Relaxed structures from a DFT study of Zr at the coincidence interface of Cu(111) with Ti-terminated TiN(111)

They can include metastable forms and reference structures, such as a clean host or a free molecule. Learned potentials proposed many of the starting structures, and made any amorphous part.

A periodic cell (Cu83N27Ti36Zr), relaxed in r2SCAN with the first 30 atoms held:
147
Lattice="7.5849 4.3791 0 -7.5849 4.3791 0 0 0 24.2582" pbc="T T T"
N 0.834 1.48 19.421
N -1.695 2.94 19.379
N 3.362 2.94 19.379
N -4.223 4.399 19.422
N 0.834 4.399 19.422
N 5.89 4.399 19.422
N -1.695 5.859 19.421
N 3.362 5.859 19.421
N 0.834 7.319 19.379
Ti -2.522 1.507 20.564
Ti 2.535 1.507 20.564
Ti -0.041 2.94 20.564
Ti 5.016 2.94 20.564
Ti -2.522 4.372 20.564
Ti 2.535 4.372 20.564
Ti 0.006 5.886 20.564
Ti 2.488 7.319 20.564
Ti 0.006 8.751 20.564
Cu -0.501 0.865 22.843
Cu -4.088 2.943 22.843
Cu -1.695 2.94 22.771
Cu 0.969 2.943 22.843
Cu 3.362 2.94 22.771
Cu -5.552 5.01 22.843
Cu -0.495 5.01 22.843
Cu 4.561 5.01 22.843
Cu -3.029 5.244 22.843
Cu 2.027 5.244 22.843
Cu -1.56 7.322 22.843
Cu 0.834 7.319 22.771
Cu -2.934 2.189 0.646
Cu -0.42 2.242 0.643
Cu 2.124 2.189 0.643
Cu -6.779 4.391 0.644
Cu -4.222 4.402 0.646
Cu -1.722 4.391 0.647
Cu 0.837 4.397 0.646
Cu 3.335 4.392 0.646
Cu 5.896 4.402 0.646
Cu -2.948 6.621 0.646
Cu -0.405 6.568 0.646
Cu 2.109 6.62 0.645
Cu -1.686 1.485 2.703
Cu 0.838 1.48 2.687
Cu -5.486 3.673 2.702
Cu -2.969 3.671 2.696
Cu -0.431 3.675 2.704
Cu 2.101 3.665 2.703
Cu 4.639 3.682 2.696
Cu 0.844 5.849 2.695
Cu -4.213 5.863 2.703
Cu -1.691 5.859 2.7
Cu 3.366 5.859 2.702
Cu -0.428 8.044 2.704
Cu -0.423 0.754 4.746
Cu 0.841 2.942 4.745
Cu -1.713 2.958 4.736
Cu 3.395 2.959 4.734
Cu -5.48 5.131 4.745
Cu 0.842 7.292 4.735
Cu -4.225 2.944 4.77
Cu -2.96 5.137 4.767
Cu -0.423 5.123 4.766
Cu 2.108 5.121 4.769
Cu 4.642 5.14 4.769
Cu -1.679 7.326 4.767
Cu -2.969 2.232 6.827
Cu -0.464 2.238 6.76
Cu 2.151 2.24 6.759
Cu -6.74 4.352 6.76
Cu -4.237 4.415 6.844
Cu -1.703 4.412 6.819
Cu 0.847 4.376 6.844
Cu 3.398 4.411 6.826
Cu 5.922 4.419 6.846
Cu -2.931 6.603 6.819
Cu -0.419 6.573 6.819
Cu 2.103 6.566 6.825
Cu -1.794 1.496 8.92
Zr 0.846 1.484 8.947
Cu -5.427 3.569 8.918
Cu 4.648 3.647 8.903
Cu -2.932 3.695 8.904
Cu -0.464 3.728 8.894
Cu 2.17 3.766 8.92
Cu -4.142 5.874 8.897
Cu -1.683 5.864 8.896
Cu 0.819 5.868 8.903
Cu 3.375 5.861 8.897
Cu -0.444 7.988 8.897
Cu -4.023 2.905 11
Cu 4.518 4.984 10.996
Cu -0.479 5.062 10.981
Cu -2.97 5.225 10.986
Cu 2.047 5.311 10.998
Cu -1.588 7.304 10.987
Cu -0.59 0.817 11.066
Cu 3.353 2.89 11.059
Cu -1.629 2.953 11.059
Cu 0.983 3.064 11.067
Cu -5.43 4.944 11.06
Cu 0.811 7.363 11.059
Ti -2.52 1.508 13.27
Ti 2.534 1.518 13.286
Ti -0.049 2.928 13.287
Ti 5.015 2.943 13.272
Ti -2.525 4.363 13.272
Ti 2.539 4.367 13.27
Ti 0.015 5.883 13.272
Ti 2.488 7.314 13.27
Ti 0.021 8.741 13.288
N -0.847 1.462 14.439
N -3.392 2.937 14.429
N 1.663 2.942 14.439
N -5.896 4.407 14.438
N -0.847 4.406 14.427
N 4.212 4.408 14.428
N -3.373 5.849 14.427
N 1.684 5.845 14.428
N -0.861 7.314 14.428
Ti -4.221 4.397 15.646
Ti 0.834 4.399 15.646
Ti 5.891 4.397 15.646
Ti -1.693 5.857 15.647
Ti 3.363 5.857 15.645
Ti 0.835 1.478 15.654
Ti -1.695 2.938 15.655
Ti 3.364 2.939 15.655
Ti 0.836 7.316 15.655
N -0.009 0.018 16.921
N -2.537 1.478 16.919
N 2.521 1.479 16.92
N -5.064 2.938 16.919
N -0.01 2.939 16.921
N 5.048 2.937 16.919
N -2.536 4.398 16.919
N 2.519 4.399 16.919
N -0.009 5.858 16.919
Ti -0.85 1.474 18.189
Ti -3.385 2.939 18.188
Ti 1.671 2.939 18.189
Ti -5.905 4.403 18.189
Ti -0.849 4.403 18.188
Ti 4.207 4.403 18.188
Ti -3.378 5.853 18.188
Ti 1.679 5.854 18.188
Ti -0.858 7.318 18.188

A periodic cell (Cu83N27Ti36Zr), relaxed in r2SCAN with the first 30 atoms held:
147
Lattice="7.5849 4.3791 0 -7.5849 4.3791 0 0 0 24.2582" pbc="T T T"
N 0.834 1.48 19.421
N -1.695 2.94 19.379
N 3.362 2.94 19.379
N -4.223 4.399 19.422
N 0.834 4.399 19.422
N 5.89 4.399 19.422
N -1.695 5.859 19.421
N 3.362 5.859 19.421
N 0.834 7.319 19.379
Ti -2.522 1.507 20.564
Ti 2.535 1.507 20.564
Ti -0.041 2.94 20.564
Ti 5.016 2.94 20.564
Ti -2.522 4.372 20.564
Ti 2.535 4.372 20.564
Ti 0.006 5.886 20.564
Ti 2.488 7.319 20.564
Ti 0.006 8.751 20.564
Cu -0.501 0.865 22.843
Cu -4.088 2.943 22.843
Cu -1.695 2.94 22.771
Cu 0.969 2.943 22.843
Cu 3.362 2.94 22.771
Cu -5.552 5.01 22.843
Cu -0.495 5.01 22.843
Cu 4.561 5.01 22.843
Cu -3.029 5.244 22.843
Cu 2.027 5.244 22.843
Cu -1.56 7.322 22.843
Cu 0.834 7.319 22.771
Cu -2.945 2.179 0.64
Cu -0.433 2.23 0.644
Cu 2.106 2.178 0.641
Cu -6.794 4.381 0.642
Cu -4.234 4.391 0.649
Cu -1.737 4.381 0.642
Cu 0.823 4.39 0.647
Cu 3.32 4.382 0.644
Cu 5.879 4.39 0.648
Cu -2.962 6.61 0.645
Cu -0.42 6.553 0.64
Cu 2.095 6.61 0.646
Cu -1.712 1.461 2.7
Cu 0.81 1.457 2.693
Cu -2.987 3.649 2.701
Cu 2.071 3.648 2.7
Cu -5.513 3.657 2.704
Cu -0.456 3.655 2.693
Cu 4.6 3.656 2.704
Cu -4.249 5.848 2.695
Cu -1.721 5.838 2.693
Cu 0.817 5.84 2.699
Cu 3.349 5.846 2.687
Cu -0.459 8.014 2.691
Cu -0.463 0.695 4.73
Cu -1.728 2.914 4.743
Cu 0.8 2.912 4.742
Cu -3.013 5.116 4.737
Cu -0.465 5.103 4.742
Cu 2.088 5.116 4.732
Cu -4.252 2.92 4.762
Cu 3.321 2.92 4.763
Cu -5.526 5.109 4.764
Cu 4.6 5.109 4.761
Cu -1.732 7.284 4.759
Cu 0.8 7.283 4.757
Cu -0.475 2.122 6.758
Cu -2.993 2.193 6.829
Cu 2.03 2.194 6.833
Cu -6.793 4.34 6.811
Cu 5.846 4.344 6.816
Cu -4.284 4.382 6.825
Cu -1.771 4.383 6.768
Cu 0.833 4.394 6.762
Cu 3.34 4.378 6.818
Cu -0.484 6.54 6.822
Cu -3.026 6.558 6.816
Cu 2.068 6.563 6.812
Cu 0.834 1.338 8.894
Cu -1.841 1.375 8.886
Cu -5.53 3.598 8.903
Cu -3.077 3.644 8.897
Cu 2.158 3.633 8.913
Cu 4.584 3.606 8.898
Cu -4.304 5.826 8.899
Cu 3.283 5.804 8.889
Cu -1.796 5.879 8.891
Cu 0.773 5.914 8.884
Cu -0.469 8.034 8.891
Zr -0.452 3.597 8.962
Cu -0.57 0.842 10.955
Cu -4.198 2.826 10.962
Cu -5.592 4.916 11.017
Cu 4.47 4.99 10.999
Cu -3.111 5.145 10.961
Cu 1.88 5.128 10.957
Cu -1.643 7.32 10.962
Cu 1.008 2.781 11.063
Cu -1.819 2.897 11.15
Cu 3.369 2.884 11.075
Cu -0.668 5.077 11.092
Cu 0.758 7.259 11.075
Ti -2.522 1.491 13.292
Ti 2.542 1.506 13.284
Ti -5.09 2.943 13.271
Ti 5.024 2.938 13.27
Ti -0.043 2.951 13.274
Ti -7.563 4.376 13.259
Ti -2.51 4.378 13.272
Ti 2.55 4.37 13.262
Ti 0.028 5.889 13.309
N -0.839 1.471 14.426
N -3.383 2.939 14.431
N 1.672 2.942 14.431
N -5.896 4.41 14.431
N -0.841 4.413 14.441
N 4.216 4.404 14.436
N -3.366 5.851 14.432
N 1.698 5.85 14.436
N -0.853 7.323 14.43
Ti 0.838 1.48 15.646
Ti -4.217 4.401 15.649
Ti 5.899 4.4 15.649
Ti -1.687 2.942 15.655
Ti 3.37 2.942 15.655
Ti 0.842 4.398 15.652
Ti -1.689 5.858 15.652
Ti 3.366 5.857 15.651
Ti 0.843 7.324 15.657
N -0.005 0.021 16.919
N -2.532 1.48 16.92
N 2.523 1.48 16.919
N -5.061 2.94 16.92
N -0.006 2.94 16.92
N 5.05 2.941 16.92
N -2.534 4.4 16.92
N 2.524 4.399 16.921
N -0.004 5.861 16.922
Ti -0.848 1.476 18.189
Ti -3.383 2.94 18.188
Ti 1.673 2.94 18.188
Ti -5.905 4.403 18.188
Ti -0.849 4.403 18.189
Ti 4.208 4.403 18.189
Ti -3.377 5.855 18.19
Ti 1.68 5.855 18.19
Ti -0.856 7.319 18.188

A periodic cell (Cu83N27Ti36Zr), relaxed in r2SCAN with the first 30 atoms held:
147
Lattice="7.5849 4.3791 0 -7.5849 4.3791 0 0 0 24.2582" pbc="T T T"
N 0.834 1.48 19.421
N -1.695 2.94 19.379
N 3.362 2.94 19.379
N -4.223 4.399 19.422
N 0.834 4.399 19.422
N 5.89 4.399 19.422
N -1.695 5.859 19.421
N 3.362 5.859 19.421
N 0.834 7.319 19.379
Ti -2.522 1.507 20.564
Ti 2.535 1.507 20.564
Ti -0.041 2.94 20.564
Ti 5.016 2.94 20.564
Ti -2.522 4.372 20.564
Ti 2.535 4.372 20.564
Ti 0.006 5.886 20.564
Ti 2.488 7.319 20.564
Ti 0.006 8.751 20.564
Cu -0.501 0.865 22.843
Cu -4.088 2.943 22.843
Cu -1.695 2.94 22.771
Cu 0.969 2.943 22.843
Cu 3.362 2.94 22.771
Cu -5.552 5.01 22.843
Cu -0.495 5.01 22.843
Cu 4.561 5.01 22.843
Cu -3.029 5.244 22.843
Cu 2.027 5.244 22.843
Cu -1.56 7.322 22.843
Cu 0.834 7.319 22.771
Cu -2.966 2.194 0.645
Cu -0.45 2.249 0.64
Cu 2.09 2.194 0.642
Cu -6.811 4.398 0.64
Cu -4.251 4.408 0.649
Cu -1.755 4.399 0.639
Cu 0.806 4.407 0.644
Cu 3.304 4.401 0.641
Cu 5.863 4.407 0.647
Cu -2.98 6.628 0.642
Cu -0.437 6.574 0.646
Cu 2.076 6.628 0.643
Cu -1.739 1.496 2.693
Cu 0.781 1.492 2.689
Cu -5.545 3.688 2.701
Cu -3.018 3.68 2.7
Cu -0.487 3.69 2.693
Cu 2.042 3.68 2.694
Cu 4.571 3.69 2.7
Cu -4.276 5.877 2.695
Cu -1.752 5.873 2.691
Cu 0.786 5.87 2.695
Cu 3.309 5.875 2.693
Cu -0.489 8.057 2.701
Cu -0.507 0.769 4.747
Cu -1.776 2.966 4.743
Cu 0.755 2.962 4.737
Cu 3.285 2.966 4.748
Cu -3.054 5.158 4.742
Cu -0.515 5.155 4.744
Cu 2.023 5.152 4.746
Cu 4.561 5.16 4.741
Cu 0.752 7.326 4.745
Cu -4.306 2.962 4.764
Cu -5.565 5.148 4.75
Cu -1.776 7.339 4.761
Cu -0.537 2.238 6.781
Cu 1.995 2.24 6.787
Cu -3.055 2.252 6.816
Cu -6.848 4.395 6.774
Cu -4.336 4.433 6.837
Cu -1.825 4.449 6.767
Cu 0.728 4.435 6.783
Cu 3.293 4.449 6.772
Cu 5.798 4.435 6.821
Cu -3.08 6.623 6.819
Cu -0.539 6.611 6.829
Cu 1.986 6.602 6.82
Cu 0.692 1.448 8.783
Cu -0.611 3.725 8.775
Cu 2.038 3.757 8.777
Cu -1.825 1.544 8.895
Cu -5.619 3.65 8.879
Cu -3.073 3.742 8.878
Cu 4.518 3.707 8.87
Cu -4.414 5.916 8.918
Cu -1.869 5.904 8.866
Cu 0.667 5.864 8.923
Cu 3.25 5.907 8.858
Cu -0.534 8.082 8.87
Cu -4.245 3.003 10.92
Zr 0.774 3.01 10.904
Cu -1.748 7.372 10.914
Cu -0.701 0.795 10.982
Cu 3.346 3.01 11.047
Cu -5.71 4.97 10.976
Cu 4.408 5.118 10.964
Cu -0.783 5.155 10.972
Cu -3.23 5.251 11.008
Cu 1.976 5.367 10.988
Cu -1.881 2.972 11.07
Cu 0.655 7.323 11.062
Ti -2.492 1.491 13.265
Ti 2.541 1.514 13.264
Ti 5.04 2.928 13.258
Ti -7.551 4.385 13.266
Ti -2.493 4.377 13.269
Ti 2.536 4.359 13.276
Ti 0.04 5.853 13.257
Ti 2.509 7.308 13.256
Ti -0.03 2.927 13.389
N -3.373 2.933 14.413
N -5.883 4.401 14.419
N 4.228 4.397 14.419
N -3.358 5.848 14.422
N 1.7 5.846 14.427
N -0.84 7.309 14.408
N -0.84 1.444 14.457
N 1.69 2.933 14.476
N -0.838 4.418 14.455
Ti -4.208 4.395 15.635
Ti 5.904 4.391 15.647
Ti -1.68 5.857 15.646
Ti 3.377 5.854 15.638
Ti 0.849 7.313 15.645
Ti 0.85 1.463 15.665
Ti -1.691 2.934 15.669
Ti 3.38 2.933 15.655
Ti 0.85 4.405 15.666
N -0.002 0.012 16.922
N -2.53 1.473 16.92
N 2.532 1.475 16.921
N -5.057 2.936 16.913
N -0.003 2.936 16.928
N 5.055 2.936 16.92
N -2.531 4.398 16.92
N 2.532 4.397 16.922
N -0.001 5.86 16.922
Ti -0.847 1.473 18.192
Ti -3.383 2.938 18.185
Ti 1.675 2.938 18.192
Ti -5.902 4.4 18.188
Ti -0.847 4.403 18.192
Ti 4.21 4.403 18.188
Ti -3.375 5.851 18.188
Ti 1.682 5.855 18.188
Ti -0.853 7.317 18.187

A periodic cell (Cu83N27Ti36Zr), relaxed in r2SCAN with the first 30 atoms held:
147
Lattice="7.5849 4.3791 0 -7.5849 4.3791 0 0 0 24.2582" pbc="T T T"
N 0.834 1.48 19.421
N -1.695 2.94 19.379
N 3.362 2.94 19.379
N -4.223 4.399 19.422
N 0.834 4.399 19.422
N 5.89 4.399 19.422
N -1.695 5.859 19.421
N 3.362 5.859 19.421
N 0.834 7.319 19.379
Ti -2.522 1.507 20.564
Ti 2.535 1.507 20.564
Ti -0.041 2.94 20.564
Ti 5.016 2.94 20.564
Ti -2.522 4.372 20.564
Ti 2.535 4.372 20.564
Ti 0.006 5.886 20.564
Ti 2.488 7.319 20.564
Ti 0.006 8.751 20.564
Cu -0.501 0.865 22.843
Cu -4.088 2.943 22.843
Cu -1.695 2.94 22.771
Cu 0.969 2.943 22.843
Cu 3.362 2.94 22.771
Cu -5.552 5.01 22.843
Cu -0.495 5.01 22.843
Cu 4.561 5.01 22.843
Cu -3.029 5.244 22.843
Cu 2.027 5.244 22.843
Cu -1.56 7.322 22.843
Cu 0.834 7.319 22.771
Cu -2.927 2.187 0.636
Cu -0.416 2.242 0.636
Cu 2.127 2.187 0.639
Cu -6.775 4.391 0.642
Cu -4.217 4.401 0.642
Cu -1.719 4.39 0.637
Cu 0.843 4.4 0.642
Cu 3.339 4.392 0.641
Cu 5.896 4.398 0.642
Cu -2.942 6.619 0.64
Cu -0.4 6.566 0.64
Cu 2.114 6.621 0.641
Cu -1.676 1.478 2.687
Cu 0.842 1.482 2.681
Cu -5.478 3.678 2.695
Cu -2.952 3.667 2.687
Cu -0.417 3.676 2.687
Cu 2.11 3.667 2.695
Cu 4.637 3.672 2.695
Cu -4.207 5.863 2.694
Cu -1.681 5.853 2.68
Cu 0.856 5.861 2.695
Cu 3.381 5.862 2.681
Cu -0.423 8.041 2.695
Cu -0.413 0.744 4.739
Cu -4.208 2.946 4.74
Cu -1.676 2.942 4.719
Cu 0.857 2.945 4.736
Cu -5.485 5.144 4.736
Cu -2.945 5.132 4.736
Cu -0.404 5.132 4.738
Cu 2.137 5.14 4.736
Cu 4.648 5.126 4.738
Cu -1.678 7.298 4.737
Cu 3.381 2.942 4.76
Cu 0.853 7.321 4.753
Cu -2.934 2.213 6.762
Cu -0.403 2.21 6.759
Cu 2.112 2.23 6.823
Cu -6.735 4.408 6.813
Cu -4.238 4.428 6.764
Cu -1.667 4.405 6.76
Cu 0.904 4.424 6.76
Cu 3.409 4.406 6.824
Cu 5.916 4.352 6.763
Cu -2.939 6.572 6.823
Cu -0.403 6.578 6.813
Cu 2.136 6.598 6.812
Cu -1.671 1.41 8.738
Cu -2.985 3.72 8.74
Cu -0.329 3.699 8.735
Cu 0.832 1.508 8.884
Cu 4.673 3.613 8.887
Cu -5.477 3.668 8.869
Cu 2.171 3.713 8.891
Cu -1.661 5.819 8.889
Cu -4.245 5.879 8.886
Cu 0.88 5.884 8.866
Cu 3.437 5.884 8.888
Cu -0.385 8.031 8.87
Cu -0.433 0.72 10.927
Zr -1.66 2.944 10.869
Cu -4.192 3.01 10.943
Cu -5.549 5.063 10.948
Cu -0.321 5.104 10.925
Cu 1.043 2.967 10.986
Cu 4.61 4.959 10.972
Cu -3.027 5.279 10.975
Cu 2.142 5.263 10.955
Cu -1.545 7.263 10.965
Cu 3.393 2.944 11.053
Cu 0.868 7.321 11.08
Ti -2.531 1.501 13.299
Ti 2.539 1.508 13.267
Ti -0.031 2.932 13.303
Ti 5.013 2.939 13.268
Ti -2.523 4.376 13.299
Ti 2.533 4.362 13.268
Ti -0.002 5.878 13.269
Ti 2.498 7.311 13.27
Ti 0.004 8.755 13.268
N -0.85 1.467 14.446
N -3.391 2.938 14.447
N 1.675 2.936 14.44
N -5.903 4.403 14.423
N -0.847 4.405 14.446
N 4.204 4.399 14.437
N 1.678 5.847 14.424
N -3.379 5.855 14.438
N -0.861 7.318 14.426
Ti 0.834 7.317 15.648
Ti 0.837 1.475 15.653
Ti -1.694 2.938 15.673
Ti 3.362 2.938 15.658
Ti -4.227 4.4 15.652
Ti 0.836 4.4 15.653
Ti 5.89 4.394 15.653
Ti -1.695 5.861 15.653
Ti 3.358 5.854 15.654
N -0.009 0.018 16.918
N -2.539 1.476 16.924
N 2.519 1.478 16.923
N -5.067 2.938 16.918
N -0.007 2.938 16.924
N 5.047 2.938 16.924
N -2.539 4.401 16.923
N 2.518 4.398 16.923
N -0.008 5.859 16.918
Ti -0.85 1.475 18.191
Ti -3.386 2.939 18.19
Ti 1.67 2.939 18.19
Ti -5.906 4.402 18.189
Ti -0.849 4.403 18.191
Ti 4.207 4.403 18.19
Ti -3.379 5.854 18.19
Ti 1.678 5.854 18.19
Ti -0.857 7.318 18.189

A periodic cell (Cu84N27Ti36Zr), relaxed in r2SCAN with the first 30 atoms held:
148
Lattice="7.5849 4.3791 0 -7.5849 4.3791 0 0 0 24.2582" pbc="T T T"
N 0.834 1.48 19.421
N -1.695 2.94 19.379
N 3.362 2.94 19.379
N -4.223 4.399 19.422
N 0.834 4.399 19.422
N 5.89 4.399 19.422
N -1.695 5.859 19.421
N 3.362 5.859 19.421
N 0.834 7.319 19.379
Ti -2.522 1.507 20.564
Ti 2.535 1.507 20.564
Ti -0.041 2.94 20.564
Ti 5.016 2.94 20.564
Ti -2.522 4.372 20.564
Ti 2.535 4.372 20.564
Ti 0.006 5.886 20.564
Ti 2.488 7.319 20.564
Ti 0.006 8.751 20.564
Cu -0.501 0.865 22.843
Cu -4.088 2.943 22.843
Cu -1.695 2.94 22.771
Cu 0.969 2.943 22.843
Cu 3.362 2.94 22.771
Cu -5.552 5.01 22.843
Cu -0.495 5.01 22.843
Cu 4.561 5.01 22.843
Cu -3.029 5.244 22.843
Cu 2.027 5.244 22.843
Cu -1.56 7.322 22.843
Cu 0.834 7.319 22.771
Cu -2.934 2.187 0.628
Cu -0.419 2.243 0.619
Cu 2.128 2.187 0.619
Cu -6.779 4.388 0.62
Cu -4.221 4.4 0.626
Cu -1.726 4.392 0.63
Cu 0.839 4.396 0.626
Cu 3.338 4.393 0.629
Cu 5.898 4.402 0.626
Cu -2.942 6.623 0.628
Cu -0.402 6.561 0.629
Cu 2.112 6.617 0.628
Cu 0.842 1.478 2.642
Cu -1.683 1.484 2.662
Cu -5.484 3.67 2.661
Cu -2.973 3.672 2.669
Cu -0.431 3.672 2.659
Cu 2.106 3.663 2.662
Cu 4.648 3.685 2.667
Cu 0.848 5.84 2.668
Cu -4.208 5.865 2.659
Cu -1.687 5.858 2.675
Cu 3.37 5.857 2.676
Cu -0.423 8.039 2.66
Cu -0.42 0.746 4.681
Cu -4.23 2.939 4.73
Cu 0.842 2.94 4.68
Cu -1.724 2.958 4.675
Cu 3.408 2.965 4.673
Cu -5.473 5.129 4.679
Cu -2.963 5.142 4.723
Cu -0.424 5.109 4.72
Cu 2.116 5.113 4.73
Cu 4.647 5.143 4.73
Cu -1.665 7.323 4.722
Cu 0.848 7.275 4.673
Cu -0.503 2.258 6.64
Cu 2.2 2.263 6.637
Cu -6.732 4.299 6.638
Cu -2.964 2.215 6.787
Cu -4.233 4.402 6.789
Cu -1.7 4.402 6.756
Cu 0.861 4.376 6.788
Cu 3.394 4.415 6.789
Cu 5.921 4.42 6.79
Cu -2.93 6.608 6.757
Cu -0.405 6.569 6.754
Cu 2.122 6.568 6.787
Cu 0.854 1.479 8.325
Cu -1.675 5.861 8.727
Cu -2.936 3.659 8.808
Cu -0.357 3.655 8.837
Cu 4.634 3.671 8.814
Cu -4.241 5.821 8.838
Cu 0.861 5.869 8.804
Cu -0.427 8.101 8.839
Cu -1.664 1.529 8.911
Cu 2.153 3.636 8.912
Cu -5.515 3.655 8.913
Cu 3.382 5.857 8.855
Zr 0.849 1.474 10.738
Cu -2.733 5.011 10.806
Cu -0.405 5.364 10.798
Cu -1.88 7.202 10.815
Cu -3.319 2.51 11.004
Cu 3.825 4.568 11.014
Cu 2.04 6.106 11.005
Cu 3.3 2.376 11.116
Cu -1.159 3.152 11.112
Cu 0.411 7.663 11.116
Cu 1.305 3.896 11.213
Cu -4.861 4.249 11.216
Cu 6.104 5.046 11.215
Ti 0.013 0.029 13.329
Ti -2.54 1.489 13.305
Ti 2.5 1.488 13.329
Ti -0.005 2.91 13.328
Ti 5.045 2.952 13.267
Ti -2.549 4.384 13.262
Ti 2.535 4.392 13.308
Ti 0.006 5.852 13.262
Ti 2.51 7.305 13.305
N -3.384 2.944 14.45
N -0.855 4.401 14.425
N 1.672 5.848 14.449
N -3.373 5.856 14.428
N -0.853 7.31 14.428
N -0.856 1.476 14.475
N 1.679 2.941 14.476
N -5.904 4.392 14.475
N 4.215 4.396 14.452
Ti -1.693 5.856 15.645
Ti 0.835 1.478 15.692
Ti -1.696 2.948 15.669
Ti 3.373 2.934 15.671
Ti -4.214 4.397 15.664
Ti 0.831 4.403 15.663
Ti 5.889 4.391 15.664
Ti 3.363 5.857 15.665
Ti 0.827 7.308 15.67
N -0.009 0.014 16.935
N -2.536 1.478 16.927
N 2.525 1.48 16.935
N -5.066 2.939 16.928
N -0.012 2.941 16.935
N 5.051 2.935 16.929
N -2.536 4.401 16.929
N 2.519 4.397 16.927
N -0.012 5.857 16.928
Ti -0.851 1.474 18.197
Ti -3.385 2.939 18.194
Ti 1.672 2.941 18.197
Ti -5.905 4.402 18.197
Ti -0.85 4.404 18.192
Ti 4.207 4.402 18.195
Ti -3.377 5.853 18.193
Ti 1.678 5.854 18.195
Ti -0.858 7.317 18.193

A slab (Cu83N27Ti36Zr, net moment 5.6 μB), relaxed in r2SCAN with the first 30 atoms held:
147
Lattice="7.5849 4.3791 0 -7.5849 4.3791 0 0 0 34.93" pbc="T T F"
N -1.696 2.94 12.618
N 3.361 2.94 12.618
N 0.833 7.319 12.618
N 0.833 1.48 12.66
N -4.224 4.399 12.66
N 0.833 4.399 12.66
N 5.889 4.399 12.66
N -1.696 5.859 12.66
N 3.361 5.859 12.66
Ti -2.523 1.507 13.802
Ti 2.534 1.507 13.802
Ti -0.041 2.94 13.802
Ti 5.015 2.94 13.802
Ti -2.523 4.372 13.802
Ti 2.534 4.372 13.802
Ti 0.006 5.886 13.802
Ti 2.487 7.319 13.802
Ti 0.006 8.751 13.802
Cu -1.696 2.94 16.009
Cu 3.361 2.94 16.009
Cu 0.833 7.319 16.009
Cu -0.502 0.866 16.082
Cu -4.089 2.943 16.082
Cu 0.968 2.943 16.082
Cu -5.553 5.011 16.082
Cu -0.496 5.011 16.082
Cu 4.561 5.011 16.082
Cu -3.03 5.244 16.082
Cu 2.026 5.245 16.082
Cu -1.56 7.322 16.082
Ti -0.01 0.019 6.503
Ti -2.538 1.48 6.503
Ti 2.519 1.48 6.503
Ti -5.067 2.939 6.503
Ti -0.01 2.939 6.503
Ti 5.046 2.939 6.503
Ti -2.538 4.399 6.503
Ti 2.519 4.399 6.503
Ti -0.01 5.859 6.503
N -0.853 1.479 7.656
N -3.381 2.939 7.656
N 1.676 2.939 7.656
N -5.909 4.399 7.656
N -0.853 4.399 7.656
N 4.204 4.399 7.656
N -3.381 5.859 7.656
N 1.676 5.859 7.656
N -0.853 7.318 7.656
Ti 0.833 1.479 8.877
Ti -1.695 2.939 8.881
Ti 3.361 2.939 8.881
Ti -4.224 4.399 8.877
Ti 0.833 4.399 8.877
Ti 5.89 4.399 8.877
Ti -1.695 5.858 8.877
Ti 3.361 5.858 8.877
Ti 0.833 7.318 8.881
N -2.538 1.48 10.15
N 2.519 1.48 10.15
N -5.067 2.939 10.15
N -0.011 2.939 10.15
N 5.046 2.939 10.15
N -2.538 4.399 10.15
N 2.519 4.399 10.15
N -0.01 5.859 10.15
N -0.01 0.019 10.15
Ti -0.851 1.476 11.425
Ti -3.386 2.939 11.424
Ti 1.671 2.94 11.424
Ti -5.907 4.404 11.424
Ti -0.85 4.404 11.424
Ti 4.206 4.404 11.424
Ti -3.379 5.855 11.425
Ti 1.678 5.855 11.425
Ti -0.858 7.319 11.424
Cu -2.936 2.189 18.154
Cu -0.42 2.242 18.154
Cu 2.122 2.191 18.154
Cu -6.778 4.395 18.155
Cu -4.219 4.403 18.158
Cu -1.72 4.393 18.155
Cu 0.836 4.402 18.157
Cu 3.333 4.393 18.155
Cu 5.891 4.402 18.158
Cu -2.947 6.619 18.154
Cu -0.405 6.571 18.154
Cu 2.108 6.622 18.154
Cu -1.685 1.485 20.222
Cu 0.838 1.486 20.217
Cu -5.484 3.681 20.221
Cu -2.956 3.667 20.221
Cu -0.426 3.677 20.225
Cu 2.096 3.668 20.225
Cu 4.626 3.677 20.221
Cu -4.214 5.864 20.221
Cu -1.687 5.861 20.213
Cu 0.844 5.863 20.221
Cu 3.365 5.861 20.214
Cu -0.431 8.051 20.221
Cu -0.422 0.758 22.288
Cu -4.218 2.944 22.281
Cu -1.687 2.946 22.287
Cu 0.839 2.944 22.295
Cu 3.366 2.946 22.288
Cu -5.482 5.138 22.286
Cu -2.951 5.135 22.28
Cu -0.424 5.135 22.286
Cu 2.103 5.133 22.288
Cu 4.632 5.136 22.279
Cu -1.69 7.323 22.281
Cu 0.84 7.325 22.279
Cu -2.947 2.218 24.343
Cu -4.217 4.409 24.344
Cu 5.9 4.41 24.343
Cu -2.955 6.598 24.345
Cu -0.421 6.594 24.345
Cu 2.105 6.592 24.345
Cu -0.421 2.218 24.36
Cu 2.103 2.218 24.361
Cu -6.743 4.409 24.354
Cu -1.685 4.406 24.355
Cu 0.841 4.405 24.36
Cu 3.369 4.406 24.353
Cu -1.678 1.493 26.408
Cu 0.845 1.5 26.45
Cu -5.481 3.665 26.4
Cu -2.959 3.688 26.401
Cu 2.1 3.675 26.45
Cu 4.648 3.688 26.401
Cu -4.219 5.872 26.407
Cu -1.698 5.871 26.399
Cu 0.843 5.861 26.408
Cu 3.387 5.873 26.4
Cu -0.417 8.045 26.401
Cu -0.411 3.673 26.45
Cu -0.463 0.7 28.459
Cu -4.212 2.95 28.468
Cu -1.758 2.942 28.46
Cu 3.448 2.943 28.459
Cu -5.433 5.078 28.46
Cu -2.943 5.137 28.476
Cu 4.632 5.137 28.476
Cu -0.452 5.208 28.46
Cu 2.141 5.208 28.458
Cu -1.684 7.329 28.468
Cu 0.844 7.335 28.478
Zr 0.844 2.95 28.893
